Relaxed crystal structures

NbTcB (P-62m), relaxed in r2SCAN:
{"group": "P-62m", "cell": {"a": 6.415, "c": 3.139}, "sites": [["Nb", "3g", 0.5905, 0, 0.5], ["Tc", "3f", 0.2513, 0, 0], ["B", "1b", 0, 0, 0.5], ["B", "2c", "1/3", "2/3", 0]]}

NbVB (Cmcm), relaxed in r2SCAN:
{"group": "Cmcm", "cell": {"a": 3.225, "b": 14.665, "c": 3.097}, "sites": [["Nb", "4c", 0, 0.4102, 0.25], ["V", "4c", 0, 0.2041, 0.25], ["B", "4c", 0, 0.0338, 0.25]]}

NbTcB (Pmma), relaxed in r2SCAN:
{"group": "Pmma", "cell": {"a": 10.99, "b": 3.161, "c": 6.422}, "sites": [["Nb", "2e", 0.25, 0, 0.1457], ["Nb", "4i", 0.0465, 0, 0.7699], ["Tc", "2f", 0.25, 0.5, 0.8013], ["Tc", "4j", 0.1227, 0.5, 0.4227], ["B", "4j", 0.0851, 0.5, 0.0523], ["B", "2e", 0.25, 0, 0.5483]]}

NbTcB (P-62m), relaxed in r2SCAN:
{"group": "P-62m", "cell": {"a": 9.036, "c": 3.161}, "sites": [["Nb", "3g", 0.8052, 0, 0.5], ["Nb", "3g", 0.4219, 0, 0.5], ["Tc", "6j", 0.7271, 0.1929, 0], ["B", "1a", 0, 0, 0], ["B", "3f", 0.2105, 0, 0], ["B", "2d", "1/3", "2/3", 0.5]]}

NbTcB (Cmcm), relaxed in r2SCAN:
{"group": "Cmcm", "cell": {"a": 3.233, "b": 14.671, "c": 3.135}, "sites": [["Nb", "4c", 0, 0.4119, 0.25], ["Tc", "4c", 0, 0.1992, 0.25], ["B", "4c", 0, 0.0342, 0.25]]}
